Relaxed point defects in Ga2GeS (Pna21)

Each is one defect in a periodic cell, named by the atoms that it adds and removes. Nearby atoms may have rearranged, and its site needn't be the most stable one. Unless it was free, the lattice is the bulk crystal's, which may come from another functional.

One interstitial Ge atom (Ga24Ge13S12, charge -2), loosely relaxed in r2SCAN:
49
Lattice="-6.8802 0 6.5201 0 -7.8681 6.5201 6.8802 7.8681 6.5201" pbc="T T T"
Ga 0.499 0.923 2.408
Ge -0.684 -0.972 3.29
Ga -0.545 -4.993 5.49
Ga 2.814 4.871 5.646
Ga -0.932 -0.908 5.73
Ga 2.826 0.995 5.688
Ga -0.59 2.908 5.787
S -3.266 -0.886 6.517
Ge 0.551 0.943 6.458
Ge 4.018 2.946 6.467
Ge -0.379 -3.018 6.689
S 1.593 -1.805 6.791
Ga -2.872 -4.947 8.872
Ga 3.978 -1.139 8.917
Ga 0.598 0.855 8.87
Ga 3.974 2.921 8.881
Ga 0.374 -3.075 8.968
Ga -2.902 -1.064 8.951
Ga -2.914 2.956 8.952
Ga 0.54 4.908 8.968
Ga 3.966 6.786 8.954
Ga -6.353 -2.933 9.074
S 6.297 2.86 9.649
S -4.032 0.938 9.747
S 2.914 0.914 9.724
S -4.003 -6.924 9.763
Ge -4.042 -3.033 9.766
Ge 2.686 -3.023 9.756
Ge -0.614 -1.008 9.777
S -0.56 2.906 9.767
Ge 2.793 4.837 9.784
S -0.674 -5.08 9.914
Ga -4.192 -6.742 12.233
Ga -3.805 -2.923 12.175
Ga -0.495 -0.856 12.158
Ga 2.875 1.053 12.181
Ga -0.593 2.895 12.224
Ga 2.769 4.867 12.225
Ga -0.636 6.864 12.196
Ge -6.418 -6.903 13.018
S 0.532 -2.905 13.033
S 3.929 -1.004 13.003
S -2.629 -0.868 13.012
Ge 0.671 1.003 13.017
Ge 4.083 2.949 12.972
Ge -2.839 -4.912 13.055
S 0.463 4.895 13.068
Ga 0.602 0.862 15.421
Ge -0.645 -1.02 16.291

One interstitial Ge atom (Ga24Ge13S12, charge -4), loosely relaxed in r2SCAN:
49
Lattice="-6.8802 0 6.5201 0 -7.8681 6.5201 6.8802 7.8681 6.5201" pbc="T T T"
Ga 0.53 0.918 2.369
Ge -0.661 -0.984 3.294
Ga 3.009 4.898 5.572
Ga -0.695 -4.944 5.718
Ga -0.793 -0.95 5.749
Ga -3.872 1.167 5.674
Ga 2.497 1.196 5.756
S 0.206 -2.93 6.519
S -3.081 -1.026 6.59
S 3.058 -0.882 6.644
Ge 0.2 1.113 6.631
Ge -1.977 2.438 6.555
Ge 3.961 2.967 6.583
Ga 0.495 4.921 8.641
Ga 4.039 -1.291 8.734
Ga -2.918 -4.891 8.887
Ga -2.792 2.792 8.885
Ga 4 6.766 8.887
Ga 0.476 -3.035 8.952
Ga 0.563 0.94 9.041
Ga 3.932 2.95 9.01
Ga -6.272 -2.921 9.095
Ga -2.942 -1.174 9.192
S -3.97 -6.935 9.721
S -0.643 -5.013 9.674
Ge 2.804 -3.15 9.673
Ge -0.595 -1.032 9.798
S -4.096 0.888 9.846
S 2.877 0.908 9.79
S 6.289 2.936 9.792
Ge 2.687 4.887 9.752
S -0.604 2.824 9.978
Ge -4.074 -3.125 10.064
Ga 0.458 -4.206 12.055
Ga -0.407 7.067 12.149
Ga -0.503 -1.163 12.217
Ga 2.77 0.994 12.222
Ga 2.726 4.885 12.186
Ga -0.672 2.907 12.305
Ga -4.126 -3.335 12.655
Ge -6.122 -6.734 13.003
S 4.316 -0.794 13.008
Ge 0.492 0.973 13.024
Ge 3.919 2.945 12.989
S 0.481 4.965 13.088
S 1.556 -1.748 13.241
Ge -1.415 -3.057 13.517
Ga 0.57 0.872 15.429
Ge -0.606 -1.03 16.274

One interstitial Ge atom (Ga24Ge13S12, charge +1, atomic moments summing to 0.6 μB), relaxed in r2SCAN:
49
Lattice="-6.8802 0 6.5201 0 -7.8681 6.5201 6.8802 7.8681 6.5201" pbc="T T T"
Ga 0.627 0.979 2.43
Ge -0.597 -0.902 3.278
Ga -0.583 -4.935 5.693
Ga -0.677 -0.948 5.697
Ga -4.06 1.014 5.7
Ga 2.95 1.014 5.687
Ga -0.564 3.02 5.655
Ga 2.839 4.879 5.682
S -3.059 -1.125 6.425
S 0.518 -2.905 6.516
Ge 0.655 1.051 6.503
Ge 4.068 2.963 6.512
Ge -1.617 0.938 7.764
Ga -2.835 -4.891 8.92
Ga 0.573 -2.909 8.936
Ga 4.089 2.995 8.927
Ga -6.33 -2.872 8.99
Ga -2.894 -1.093 8.97
Ga 4.057 -1.003 8.997
Ga 0.78 1.029 9.013
Ga -2.762 3.11 8.972
Ga 0.612 5.016 8.953
Ga 4.021 6.852 9.01
Ge 2.844 4.886 9.736
S -3.938 -6.866 9.779
S -0.523 -4.891 9.756
Ge -4.077 -3.004 9.773
Ge 2.805 -2.904 9.782
Ge -0.548 -0.925 9.756
S -3.937 1.004 9.801
S 3.043 1.015 9.828
S -0.418 3.049 9.838
S 6.375 2.974 9.778
Ga 2.727 4.773 12.137
Ga -4.101 -2.919 12.183
Ga -0.613 -0.89 12.209
Ga -0.625 6.926 12.215
Ga 2.906 0.997 12.29
Ga -0.547 2.945 12.252
Ge -6.299 -6.885 13.049
Ge -2.853 -4.846 12.992
S 0.525 -2.889 13.021
S -2.913 -0.983 13.037
Ge 0.637 0.996 13.041
Ge 4.056 2.961 13.028
S 3.973 -1.023 13.063
S 0.494 4.938 13.071
Ga 0.623 0.977 15.468
Ge -0.572 -0.93 16.311

One interstitial Ge atom (Ga24Ge13S12, charge +3, atomic moments summing to 0.6 μB), loosely relaxed in r2SCAN:
49
Lattice="-6.8802 0 6.5201 0 -7.8681 6.5201 6.8802 7.8681 6.5201" pbc="T T T"
Ge -0.574 -1.055 3.251
Ga 0.827 0.983 3.645
Ga -0.552 -4.908 5.54
Ga 2.797 4.835 5.609
Ga -0.67 -1.028 5.727
Ga -0.597 2.967 5.722
Ga -3.93 0.978 5.759
Ga 3.005 0.971 5.768
Ge 0.627 0.923 6.371
Ge 4.094 2.984 6.45
S 0.55 -2.976 6.457
S -2.936 -1.041 6.506
Ge -1.034 -6.893 8.004
Ga -6.232 -2.928 8.825
Ga -2.892 -4.802 8.895
Ga 0.65 -2.892 8.877
Ga 4.037 -0.997 8.914
Ga 0.682 0.971 8.876
Ga 4.117 3.001 8.851
Ga -2.732 3.061 8.933
Ga 0.629 4.985 8.916
Ga 3.952 6.925 8.925
Ga -2.799 -1.016 8.957
Ge 2.875 -2.929 9.723
Ge -0.529 -0.953 9.702
S 2.98 1.031 9.683
S -0.418 2.968 9.702
Ge 2.903 4.891 9.727
S -3.935 -6.837 9.822
S -0.497 -4.842 9.773
Ge -4.045 -2.895 9.758
S -3.748 1.022 9.795
Ga -0.575 -0.949 12.141
Ga 2.855 1.008 12.134
Ga -0.54 2.88 12.146
Ga -0.713 6.787 12.095
Ga -4.037 -3.019 12.159
Ga 2.834 4.873 12.151
Ge -6.289 -6.957 12.746
Ge -2.838 -4.916 13.05
S 0.543 -2.948 12.998
S -2.871 -1.048 12.987
S 3.905 -1.042 12.967
Ge 0.633 0.952 12.992
Ge 4.1 2.922 12.963
S 0.548 4.91 12.969
Ga 0.645 0.976 15.418
Ge -0.579 -0.937 16.208
S -0.468 2.998 16.179

One interstitial Ge atom (Ga24Ge13S12, charge -1, atomic moments summing to 0.6 μB), loosely relaxed in r2SCAN:
49
Lattice="-6.8802 0 6.5201 0 -7.8681 6.5201 6.8802 7.8681 6.5201" pbc="T T T"
Ga 0.533 0.896 2.416
Ge -0.678 -0.986 3.293
Ga -0.698 -5.054 5.584
Ga -0.967 -0.887 5.727
Ga 2.855 0.99 5.683
Ga 2.845 4.864 5.668
Ga -0.537 2.88 5.783
S -3.298 -0.857 6.509
Ge 0.595 0.893 6.459
Ge 4.042 2.935 6.478
Ge -0.495 -2.972 6.82
S 1.558 -1.887 6.819
Ga -2.877 -4.94 8.903
Ga -2.915 -1.059 8.934
Ga 3.973 -1.137 8.894
Ga 0.612 0.843 8.871
Ga -2.888 2.937 8.929
Ga 3.997 2.933 8.891
Ga 0.539 4.915 8.949
Ga 3.971 6.806 8.948
Ga 0.445 -3.111 9.062
Ga -6.359 -2.946 9.071
S -4.029 -6.926 9.748
S 2.927 0.908 9.719
S -0.535 2.888 9.745
S 6.299 2.859 9.716
Ge -4.051 -3.02 9.757
Ge 2.752 -3.037 9.78
Ge -0.629 -1.021 9.754
S -4.011 0.942 9.755
Ge 2.793 4.855 9.752
S -0.663 -5.099 9.892
Ga -0.477 -0.878 12.15
Ga 2.875 1.014 12.132
Ga -4.178 -6.69 12.193
Ga -3.762 -2.921 12.158
Ga -0.581 2.924 12.198
Ga 2.721 4.93 12.184
Ga -0.628 6.901 12.171
Ge -6.39 -6.881 13.029
Ge -2.789 -4.905 13.039
S 0.556 -2.91 13.026
S 3.941 -0.982 12.997
S -2.648 -0.886 12.985
Ge 0.667 1.023 12.996
Ge 3.94 2.985 12.995
S 0.462 4.926 13.063
Ga 0.574 0.876 15.406
Ge -0.656 -1.016 16.269

One interstitial Ge atom (Ga24Ge13S12, charge -3, atomic moments summing to 0.5 μB), loosely relaxed in r2SCAN:
49
Lattice="-6.8802 0 6.5201 0 -7.8681 6.5201 6.8802 7.8681 6.5201" pbc="T T T"
Ga 0.553 0.892 2.37
Ge -0.679 -0.987 3.295
Ga 2.965 4.894 5.595
Ga -0.656 -4.97 5.706
Ga -0.743 -0.992 5.744
Ga -3.87 1.1 5.668
Ga 2.496 1.278 5.728
S 0.338 -2.979 6.481
Ge -1.972 2.373 6.55
S -3.046 -1.061 6.585
Ge 0.212 1.084 6.626
Ge 3.982 2.996 6.589
S 2.986 -0.774 6.743
Ga 0.369 4.907 8.7
Ga -2.892 -4.925 8.904
Ga 0.532 -3.04 8.902
Ga 3.949 -1.13 8.866
Ga -2.745 2.791 8.9
Ga 3.961 6.733 8.924
Ga 0.573 0.94 9.033
Ga 3.924 2.976 9.011
Ga -6.299 -2.923 9.1
Ga -2.898 -1.144 9.14
S -0.61 -5.019 9.646
S -3.974 -6.947 9.734
Ge 2.839 -3.137 9.677
Ge -0.556 -1.054 9.764
S -4.06 0.9 9.844
S 2.865 0.94 9.829
S 6.289 2.929 9.785
Ge 2.614 4.869 9.761
Ge -4.055 -3.096 9.988
S -0.581 2.829 9.986
Ga 0.38 -4.271 11.961
Ga -0.493 -1.174 12.182
Ga 2.731 4.861 12.191
Ga -0.454 7.047 12.176
Ga 2.787 0.992 12.278
Ga -0.646 2.916 12.334
Ga -3.987 -3.029 12.495
Ge -6.117 -6.779 13.004
S 4.255 -0.838 13.031
Ge 0.493 0.953 13.025
Ge 3.96 2.945 13.007
S 0.485 4.964 13.116
S 1.468 -1.823 13.303
Ge -1.508 -3.092 13.418
Ga 0.567 0.855 15.433
Ge -0.655 -1.01 16.301

One interstitial Ga atom (Ga25Ge12S12, charge +3), loosely relaxed in r2SCAN:
49
Lattice="-6.8802 0 6.5201 0 -7.8681 6.5201 6.8802 7.8681 6.5201" pbc="T T T"
Ga 0.575 0.994 2.409
Ge -0.623 -0.928 3.205
Ga -0.658 -1.007 5.61
Ga -4.082 0.981 5.595
Ga -0.59 -4.971 5.671
Ga -0.532 3.036 5.653
Ga 2.799 4.883 5.689
Ga 2.861 1.017 5.763
S 0.482 -2.94 6.512
S -3.008 -1.051 6.451
Ge 0.533 1.033 6.541
Ge 4.011 2.979 6.547
Ga -1.7 0.804 7.7
Ga -2.818 -4.944 8.903
Ga 0.502 -2.883 8.931
Ga 0.558 5.003 8.944
Ga -6.335 -2.904 8.977
Ga 4.027 -1.017 9
Ga 0.757 1.051 9.035
Ga 4.06 2.988 8.965
Ga -2.835 3.055 9.05
Ga 3.98 6.813 8.962
Ga -2.994 -1.062 9.116
S -3.957 -6.902 9.731
Ge 2.802 4.881 9.745
S -0.534 -4.881 9.758
Ge -4.064 -3.096 9.822
Ge 2.762 -2.901 9.781
Ge -0.585 -0.866 9.763
S 2.987 0.997 9.817
S -0.504 3.003 9.809
S 6.365 2.965 9.77
S -4.022 0.997 9.871
Ga -0.709 -0.881 12.235
Ga 2.739 4.767 12.156
Ga -0.629 6.893 12.218
Ga -4.146 -2.993 12.26
Ga 2.856 0.995 12.281
Ga -0.609 2.928 12.252
Ge -6.286 -6.902 13.03
Ge -2.815 -4.947 12.992
S 0.494 -2.864 13.001
S 3.957 -1.012 13.033
Ge 0.589 0.986 13.024
Ge 4.05 2.939 13.023
S -2.997 -1.018 13.058
S 0.486 4.907 13.07
Ga 0.58 0.959 15.443
Ge -0.603 -0.941 16.315

One interstitial Ga atom (Ga25Ge12S12, charge +1), loosely relaxed in r2SCAN:
49
Lattice="-6.8802 0 6.5201 0 -7.8681 6.5201 6.8802 7.8681 6.5201" pbc="T T T"
Ga 0.611 0.946 2.458
Ge -0.614 -0.962 3.264
Ga -0.578 -4.97 5.725
Ga -0.618 -1.011 5.678
Ga -4.064 1.037 5.722
Ga 2.919 1.043 5.726
Ga -0.549 2.97 5.717
Ga 2.833 4.89 5.725
S 0.532 -2.958 6.547
S -2.964 -1.037 6.503
Ge 0.636 0.961 6.51
Ge 4.071 2.978 6.542
Ga -1.652 0.953 7.793
Ga -2.84 -4.901 8.965
Ga -6.347 -2.925 8.975
Ga 0.539 -2.936 8.98
Ga 4.037 -1.006 9.015
Ga 0.764 0.919 9.016
Ga 4.068 3.004 8.96
Ga -2.886 3.126 8.992
Ga 0.576 4.948 9.014
Ga 3.997 6.849 9.016
Ga -2.902 -1.095 9.076
S -3.956 -6.877 9.802
S -0.527 -4.922 9.8
Ge -4.11 -3.017 9.788
Ge 2.76 -2.875 9.834
Ge -0.588 -0.981 9.822
S -3.951 1.005 9.826
S 3.01 1.007 9.838
S -0.502 2.944 9.8
S 6.358 2.935 9.804
Ge 2.827 4.897 9.787
Ga -4.083 -2.923 12.198
Ga -0.567 2.906 12.244
Ga 2.796 4.818 12.197
Ga -0.627 6.903 12.241
Ga -0.611 -0.949 12.259
Ga 2.879 1.018 12.308
Ge -2.848 -4.836 13.036
Ge -6.296 -6.919 13.078
S 0.538 -2.934 13.092
S -2.917 -0.973 13.062
S 3.959 -0.998 13.075
Ge 0.615 0.964 13.058
Ge 4.065 2.963 13.071
S 0.52 4.91 13.062
Ga 0.599 0.942 15.483
Ge -0.592 -0.971 16.338

One interstitial Ga atom (Ga25Ge12S12, charge +2, atomic moments summing to 0.6 μB), relaxed in r2SCAN:
49
Lattice="-6.8802 0 6.5201 0 -7.8681 6.5201 6.8802 7.8681 6.5201" pbc="T T T"
Ga 0.584 0.971 2.421
Ge -0.625 -0.944 3.221
Ga -0.65 -1.004 5.629
Ga -4.091 1.012 5.644
Ga -0.593 -4.964 5.682
Ga 2.882 1.02 5.734
Ga -0.558 3.002 5.669
Ga 2.806 4.89 5.696
S 0.491 -2.941 6.52
S -3.003 -1.04 6.459
Ge 0.571 1.001 6.515
Ge 4.028 2.977 6.527
Ga -1.697 0.855 7.713
Ga -2.837 -4.925 8.913
Ga 0.514 -2.912 8.945
Ga 4.054 3.003 8.943
Ga -6.352 -2.914 8.957
Ga 4.018 -1.01 8.998
Ga 0.744 0.993 9.015
Ga -2.863 3.085 9.007
Ga 0.555 4.976 8.967
Ga 3.983 6.832 8.979
Ga -2.953 -1.077 9.099
S -3.962 -6.888 9.754
S -0.544 -4.904 9.762
Ge -4.098 -3.061 9.79
Ge 2.754 -2.893 9.796
Ge -0.587 -0.925 9.782
S -4 1.001 9.839
S 2.988 1.008 9.811
S -0.515 2.973 9.793
S 6.351 2.954 9.773
Ge 2.803 4.892 9.753
Ga -4.134 -2.961 12.215
Ga -0.669 -0.917 12.235
Ga -0.599 2.918 12.233
Ga 2.751 4.796 12.162
Ga -0.643 6.906 12.212
Ga 2.85 1.012 12.279
Ge -6.308 -6.906 13.04
Ge -2.845 -4.891 13.008
S 0.503 -2.902 13.035
S -2.967 -1.004 13.048
S 3.945 -0.997 13.043
Ge 0.586 0.976 13.033
Ge 4.047 2.955 13.026
S 0.486 4.913 13.048
Ga 0.583 0.953 15.455
Ge -0.609 -0.953 16.31

S in place of one Ge atom (Ga24Ge11S13, charge +2), relaxed in r2SCAN:
48
Lattice="-6.8802 0 6.5201 0 -7.8681 6.5201 6.8802 7.8681 6.5201" pbc="T T T"
Ga 0.61 0.916 2.521
Ge -0.648 -1.017 3.21
Ga -0.613 -4.881 5.706
Ga -0.616 -0.922 5.65
Ga 2.868 1.044 5.727
Ga -3.962 1.068 5.735
Ga -0.573 2.906 5.715
Ga 2.844 4.871 5.682
S 0.537 -2.957 6.511
S -2.974 -0.967 6.495
Ge 0.616 0.959 6.513
Ge 4.09 2.975 6.516
Ga 0.615 0.946 8.941
Ga 4.066 2.961 8.939
Ga -2.838 -4.895 8.977
Ga -6.28 -2.937 8.983
Ga 0.563 -2.891 8.982
Ga -2.867 -1.017 8.953
Ga 4.006 -1.02 8.992
Ga -2.839 3.017 8.956
Ga 0.556 4.923 8.966
Ga 3.968 6.821 8.975
S -0.507 -4.939 9.732
S -3.973 0.996 9.72
S -3.967 -6.895 9.833
Ge -4.031 -2.954 9.767
Ge 2.816 -2.948 9.786
Ge -0.621 -0.943 9.773
S 2.937 0.991 9.772
S -0.529 2.937 9.767
S 6.41 2.91 9.823
Ge 2.817 4.864 9.754
Ga -0.622 6.832 12.141
Ga -4.04 -2.93 12.178
Ga -0.631 -0.943 12.2
Ga 2.864 1.003 12.198
Ga -0.552 2.926 12.205
Ga 2.872 4.863 12.168
S -6.268 -6.909 13.035
S 0.512 -2.943 13.039
S -2.916 -0.974 13.046
S 4.014 -0.956 13.043
Ge 0.624 0.964 13.016
S 0.571 4.954 13.046
Ge -2.846 -4.833 13.055
Ge 4.037 2.909 13.078
Ga 0.645 0.96 15.438
Ge -0.578 -0.935 16.25

S in place of one Ge atom (Ga24Ge11S13, charge +1, atomic moments summing to 0.5 μB), relaxed in r2SCAN:
48
Lattice="-6.8802 0 6.5201 0 -7.8681 6.5201 6.8802 7.8681 6.5201" pbc="T T T"
Ga 0.581 0.923 2.49
Ge -0.65 -1.01 3.222
Ga -0.604 -4.887 5.702
Ga -0.613 -0.927 5.656
Ga 2.881 1.032 5.716
Ga -3.941 1.063 5.719
Ga -0.567 2.909 5.701
Ga 2.809 4.895 5.714
S 0.564 -2.972 6.521
S -2.944 -0.972 6.493
Ge 0.624 0.96 6.501
Ge 4.07 2.98 6.506
Ga 0.617 0.945 8.928
Ga 4.061 2.96 8.929
Ga -2.838 -4.895 8.961
Ga -6.279 -2.926 8.982
Ga 0.574 -2.899 8.984
Ga -2.861 -1.02 8.954
Ga 4.018 -1.039 8.991
Ga -2.848 3.007 8.952
Ga 0.566 4.939 8.977
Ga 3.968 6.821 8.974
S -0.517 -4.938 9.74
S -3.991 0.986 9.722
S -3.958 -6.892 9.806
Ge -4.026 -2.958 9.772
Ge 2.823 -2.958 9.806
Ge -0.614 -0.947 9.773
S 2.94 0.981 9.771
S -0.526 2.939 9.763
S 6.408 2.909 9.817
Ge 2.823 4.866 9.761
Ga -4.012 -2.967 12.19
Ga -0.627 -0.94 12.201
Ga 2.857 1.008 12.206
Ga -0.567 2.948 12.206
Ga 2.859 4.869 12.179
Ga -0.668 6.903 12.168
S -6.259 -6.903 13.025
S -2.912 -0.986 13.042
S 3.966 -0.974 13.05
Ge 0.61 0.985 13.008
Ge -2.81 -4.875 13.053
S 0.523 -2.934 13.058
Ge 4.044 2.916 13.066
S 0.553 4.982 13.052
Ga 0.64 0.948 15.43
Ge -0.581 -0.943 16.272

S in place of one Ga atom (Ga23Ge12S13, charge +1), relaxed in r2SCAN:
48
Lattice="-6.8802 0 6.5201 0 -7.8681 6.5201 6.8802 7.8681 6.5201" pbc="T T T"
S 1.024 0.431 2.235
Ge -0.643 -1.028 3.112
Ga -0.547 -0.86 5.604
Ga -0.617 2.949 5.579
Ga -4.033 1.031 5.699
Ga 3.059 0.997 5.72
Ga 2.789 4.856 5.673
Ga -0.608 -4.944 5.911
Ge 0.713 1.052 6.37
S 0.479 -2.889 6.529
S -2.941 -0.95 6.488
Ge 4.114 3.017 6.532
Ga -3.876 -0.881 8.727
Ga 0.672 1.084 8.845
Ga -2.9 -4.812 8.938
Ga 0.633 5.029 8.936
Ga 3.97 6.965 8.859
Ga -6.382 -3.071 9.042
Ga 0.304 -2.875 8.989
Ga -2.747 2.974 8.982
Ga 4.083 2.999 8.96
Ga 3.971 -1.095 9.052
S -0.709 -4.865 9.722
Ge 2.899 4.984 9.725
S -3.998 -6.839 9.775
Ge -4.117 -2.972 9.848
Ge 2.669 -3.012 9.777
S 2.943 1.001 9.78
S -0.407 3.073 9.768
Ge -0.597 -0.725 9.932
S 6.323 2.863 9.922
S -2.709 0.672 9.991
Ga 2.845 4.921 12.135
Ga 2.833 1.064 12.219
Ga -0.526 2.969 12.221
Ga -0.675 6.803 12.192
Ga -4.064 -2.986 12.273
Ga -0.615 -0.914 12.364
Ge -6.317 -7.045 13.005
S 0.5 -2.929 13.024
S 3.903 -0.974 12.971
Ge -2.829 -4.922 13.063
S -2.893 -1.028 13.132
Ge 0.607 1.018 13.085
Ge 3.98 3.008 13.051
S 0.572 4.929 13.067
Ga 0.57 0.952 15.505
Ge -0.629 -0.979 16.304

Ge in place of one S atom (Ga24Ge13S11, charge -1, atomic moments summing to 0.6 μB), relaxed in r2SCAN:
48
Lattice="-6.8802 0 6.5201 0 -7.8681 6.5201 6.8802 7.8681 6.5201" pbc="T T T"
Ga 0.599 0.963 2.389
Ge -0.609 -0.917 3.264
Ga -0.502 -4.979 5.638
Ga -0.624 -0.983 5.701
Ga 2.863 1.026 5.729
Ga -4.018 1.058 5.73
Ga -0.541 2.929 5.743
Ga 2.859 4.886 5.675
Ge 0.442 -2.952 6.541
S -2.94 -0.951 6.501
Ge 0.601 0.965 6.497
Ge 4.077 2.963 6.505
Ga -2.822 -4.883 8.937
Ga 0.491 -2.972 8.937
Ga 0.599 0.914 8.925
Ga -2.877 3.007 8.93
Ga 4.053 2.986 8.923
Ga -6.309 -2.891 9.002
Ga -2.85 -1.019 8.967
Ga 3.985 -1.049 8.973
Ga 0.571 4.951 8.982
Ga 4.025 6.849 8.97
S 6.363 2.917 9.734
S -3.959 -6.885 9.769
S -0.539 -4.955 9.841
Ge -4.027 -2.964 9.769
Ge 2.758 -2.959 9.792
Ge -0.593 -0.988 9.815
S -3.961 0.985 9.778
S 2.944 0.987 9.779
S -0.517 2.94 9.775
Ge 2.839 4.902 9.767
Ga -4.114 -3.001 12.201
Ga -0.63 -0.931 12.218
Ga 2.894 1.022 12.208
Ga -0.546 2.922 12.218
Ga 2.875 4.892 12.196
Ga -0.581 6.874 12.196
Ge -6.28 -6.932 13.004
Ge -2.804 -4.87 13.024
S -2.905 -0.987 13.045
S 3.981 -0.978 13.022
Ge 0.633 0.975 13.031
Ge 4.105 2.961 13.027
S 0.559 4.9 13.032
S 0.554 -2.912 13.062
Ga 0.611 0.936 15.45
Ge -0.625 -0.973 16.29

Ga in place of one S atom (Ga25Ge12S11, charge +1), relaxed in r2SCAN:
48
Lattice="-6.8802 0 6.5201 0 -7.8681 6.5201 6.8802 7.8681 6.5201" pbc="T T T"
Ga 0.599 0.955 2.49
Ge -0.602 -1 3.354
Ga -0.513 -5.104 5.542
Ga 2.804 4.879 5.638
Ga -4.034 1.033 5.741
Ga 2.892 0.987 5.734
Ga -0.518 2.93 5.718
Ga -0.752 -0.881 5.84
Ga 0.475 -3.007 6.451
Ge 0.638 0.971 6.534
Ge 4.072 2.964 6.456
S -3.003 -0.969 6.56
Ga 4.007 -1.037 8.94
Ga -2.881 3.001 8.924
Ga 4.02 2.986 8.884
Ga -2.806 -4.927 8.957
Ga -6.306 -2.941 8.991
Ga 0.399 -2.791 8.975
Ga -2.894 -1.002 9.02
Ga 0.595 0.995 8.96
Ga 0.557 4.963 8.972
Ga 4.013 6.798 9.01
Ge -4.025 -2.996 9.736
Ge 2.737 -2.936 9.693
S 2.948 0.984 9.744
S 6.335 2.873 9.699
S -3.938 -6.908 9.793
S -0.512 -4.9 9.811
S -3.986 1.001 9.792
S -0.554 2.988 9.768
Ge 2.809 4.869 9.773
Ge -0.654 -0.851 9.86
Ga -3.986 -3.08 12.141
Ga 2.986 1.032 12.168
Ga -0.54 2.939 12.203
Ga 2.836 4.886 12.197
Ga -0.595 6.866 12.171
Ga -0.576 -0.888 12.256
Ge -2.767 -4.944 13.032
S 0.539 -2.91 13.043
S -2.869 -1.015 13.021
S 3.991 -1.003 13.019
Ge 0.716 1.041 13.017
Ge 4.151 3.028 13.047
S 0.55 4.912 13.048
Ge -6.288 -6.975 13.084
Ga 0.648 0.921 15.421
Ge -0.612 -0.957 16.273

Ga in place of one S atom (Ga25Ge12S11, charge +3), relaxed in r2SCAN:
48
Lattice="-6.8802 0 6.5201 0 -7.8681 6.5201 6.8802 7.8681 6.5201" pbc="T T T"
Ga 0.627 0.958 2.463
Ge -0.649 -0.981 3.221
Ga -0.728 -5.079 5.637
Ga -0.81 -0.793 5.62
Ga 2.926 0.994 5.672
Ga -4.066 1.051 5.706
Ga -0.489 2.88 5.749
Ga 2.809 4.886 5.668
Ga 0.622 -2.917 6.449
S -3.018 -0.955 6.527
Ge 0.696 0.906 6.526
Ge 4.075 2.962 6.465
Ga 0.638 0.939 8.945
Ga -2.793 2.938 8.94
Ga 4.009 2.981 8.897
Ga -2.869 -4.937 9.03
Ga -6.364 -2.972 8.991
Ga -2.915 -1.032 8.98
Ga 4.033 -1.02 8.966
Ga 0.552 4.939 8.965
Ga 3.947 6.81 8.961
Ga 0.54 -2.949 9.189
Ge 2.871 -2.993 9.704
S -3.974 -6.913 9.795
S -0.536 -4.959 9.841
Ge -4.094 -2.979 9.8
Ge -0.643 -0.933 9.764
S -3.955 0.976 9.767
S 2.935 0.973 9.756
S -0.505 2.926 9.753
S 6.282 2.882 9.766
Ge 2.798 4.869 9.764
Ga -3.714 -2.95 12.19
Ga -0.512 -0.918 12.201
Ga 2.948 1.038 12.17
Ga -0.547 2.973 12.182
Ga 2.763 4.933 12.178
Ga -0.631 6.912 12.175
Ge -2.759 -4.966 13.048
S 0.547 -2.936 13.035
S -2.775 -0.954 13.027
S 3.956 -0.972 13.005
Ge 0.687 1.065 13.025
Ge -6.313 -6.882 13.077
Ge 3.98 3.073 13.114
S 0.509 4.952 13.066
Ga 0.613 0.926 15.441
Ge -0.599 -0.973 16.288

Ga in place of one S atom (Ga25Ge12S11, charge -1), loosely relaxed in r2SCAN:
48
Lattice="-6.8802 0 6.5201 0 -7.8681 6.5201 6.8802 7.8681 6.5201" pbc="T T T"
Ga 0.58 0.976 2.391
Ge -0.619 -0.903 3.26
Ga -0.366 -5.048 5.464
Ga -0.7 -0.992 5.694
Ga 2.842 1.022 5.749
Ga -4.008 1.054 5.74
Ga 2.865 4.898 5.665
Ga -0.533 2.92 5.806
Ge -2.597 -4.76 6.547
S -2.991 -0.922 6.527
Ge 0.582 0.922 6.518
Ge 4.086 2.96 6.481
Ga 0.142 -2.992 6.631
Ga 3.992 -1.053 8.945
Ga 0.601 0.892 8.946
Ga 4.025 2.98 8.892
Ga 4.034 6.847 8.949
Ga -2.786 -4.884 8.983
Ga 0.456 -3.012 8.987
Ga -6.321 -2.864 8.959
Ga -2.856 -1 9.012
Ga -2.895 3.016 8.972
Ga 0.58 4.949 8.987
Ge -4.056 -2.968 9.743
S -3.939 -6.88 9.769
Ge 2.738 -2.933 9.792
S -3.987 0.996 9.792
S 2.967 0.997 9.771
S -0.516 2.937 9.768
Ge 2.848 4.904 9.769
S -0.545 -4.983 9.916
Ge -0.597 -0.995 9.851
Ga -4.217 -3.16 12.164
Ga -0.62 -0.909 12.243
Ga 3.015 1.117 12.206
Ga -0.53 2.918 12.208
Ga 2.894 4.929 12.199
Ga -0.584 6.884 12.162
Ge -6.26 -6.954 13.005
S -2.938 -1.008 13.034
S 3.995 -0.966 13.015
Ge 0.718 1.008 12.999
S 0.567 4.908 13.001
Ge -2.803 -4.897 13.073
S 0.565 -2.908 13.081
Ga 0.65 0.924 15.406
S -0.514 2.909 16.167
Ge -0.617 -0.963 16.259
